Relaxed structures: Fm-3m LiI(110) on I-42d ZnSnAs2(110)

2 cells of LiI(110) on 1 of ZnSnAs2(110), with [1-12] along [1-11]; the film is strained by −1.9% and −2.0% in the plane and +1.3% along its normal. The learned potential PET-MAD placed the film on the substrate, for up to three pairs of terminations. DFT then relaxed up to 6 Å on each side of the interface, with the rest of the substrate held and the rest of the film rigid, and the same atoms of each slab alone.

The interface (22 As, 18 I, 18 Li, 11 Sn and 11 Zn atoms), relaxed in r2SCAN+rVV10:
80
Lattice="7.1687 0 0 -2.3937 6.7572 0 0 0 53.76" pbc="T T F"
As 2.604 0.789 6.805
As 4.857 4.075 6.86
Zn 2.673 3.09 7.523
Sn -2.019 6.585 7.488
Zn 3.506 0.043 8.986
As 1.245 4.325 9.04
Sn -1.184 3.351 9.112
As 5.871 0.737 9.246
As 2.344 0.762 11.075
Sn 2.394 3.385 11.196
Zn -2.385 6.745 11.215
As 4.849 4.293 11.302
As 6.03 0.924 13.162
Sn 3.584 0 13.26
Zn -1.197 3.379 13.26
As 1.136 4.144 13.357
As 4.72 4.144 15.231
Sn 0 0 15.328
Zn 2.388 3.379 15.328
As 2.445 0.924 15.425
As 1.248 4.303 17.299
Zn 3.584 0 17.397
Sn -1.197 3.379 17.397
As 5.917 0.765 17.494
As 2.333 0.765 19.368
Zn 0 0 19.465
Sn 2.388 3.379 19.465
As 4.833 4.303 19.562
As 6.03 0.924 21.436
Sn 3.584 0 21.534
Zn -1.197 3.379 21.534
As 1.136 4.144 21.631
As 4.723 4.133 23.506
Zn 2.396 3.367 23.568
Sn -2.384 6.748 23.586
As 2.456 0.917 23.716
As 1.187 4.379 25.472
As 5.922 0.742 25.747
Sn 5.963 3.355 25.683
Zn 3.542 0.069 25.779
Sn 2.492 3.238 27.37
Zn -2.107 6.654 27.419
As 2.545 0.723 27.9
As 4.877 4.2 27.9
Li 3.973 2.172 29.912
I 1.34 4.18 29.932
I 6.253 0.697 29.99
Li -0.897 5.955 30.03
Li 0.246 2.359 32.019
Li 2.726 5.801 32.031
I 2.68 0.744 32.114
I 5.047 4.085 32.052
I 6.255 0.719 34.205
Li 3.871 2.44 34.195
I 1.464 4.105 34.164
Li -0.928 5.772 34.176
I 2.668 0.723 36.319
Li 0.277 2.412 36.319
I 5.055 4.101 36.319
Li 2.665 5.791 36.319
I 6.252 0.723 38.458
Li 3.862 2.412 38.458
I 1.471 4.101 38.458
Li -0.92 5.791 38.458
I 2.668 0.723 40.596
Li 0.277 2.412 40.596
I 5.055 4.101 40.596
Li 2.665 5.791 40.596
Li 3.864 2.418 42.616
Li -0.917 5.797 42.616
I 6.252 0.721 42.708
I 1.471 4.099 42.708
I 2.675 0.724 44.77
I 5.063 4.103 44.77
Li 0.286 2.42 45.065
Li 2.673 5.799 45.065
Li 3.865 2.418 46.593
Li -0.916 5.796 46.593
I 6.259 0.727 47.032
I 1.478 4.105 47.032

The strained slab of Fm-3m LiI(110) alone (18 I and 18 Li atoms), relaxed in r2SCAN+rVV10:
36
Lattice="7.1687 0 0 -2.3937 6.7572 0 0 0 30.24" pbc="T T F"
I 6.25 0.718 6.548
I 1.469 4.097 6.548
Li 3.858 2.412 6.984
Li -0.923 5.79 6.984
Li 0.275 2.41 8.518
Li 2.663 5.789 8.518
I 2.667 0.719 8.81
I 5.055 4.098 8.81
I 6.251 0.717 10.866
I 1.47 4.096 10.866
Li 3.862 2.411 10.955
Li -0.919 5.79 10.955
I 2.663 0.72 12.979
Li 0.273 2.409 12.979
I 5.051 4.099 12.979
Li 2.66 5.788 12.979
I 6.248 0.72 15.118
Li 3.857 2.409 15.118
I 1.467 4.099 15.118
Li -0.924 5.788 15.118
I 2.663 0.72 17.256
Li 0.273 2.409 17.256
I 5.051 4.099 17.256
Li 2.66 5.788 17.256
Li 3.86 2.415 19.276
Li -0.921 5.794 19.276
I 6.248 0.718 19.368
I 1.467 4.097 19.368
I 2.671 0.721 21.43
I 5.058 4.1 21.43
Li 0.282 2.417 21.725
Li 2.669 5.796 21.725
Li 3.861 2.415 23.253
Li -0.921 5.793 23.253
I 6.255 0.724 23.692
I 1.474 4.102 23.692
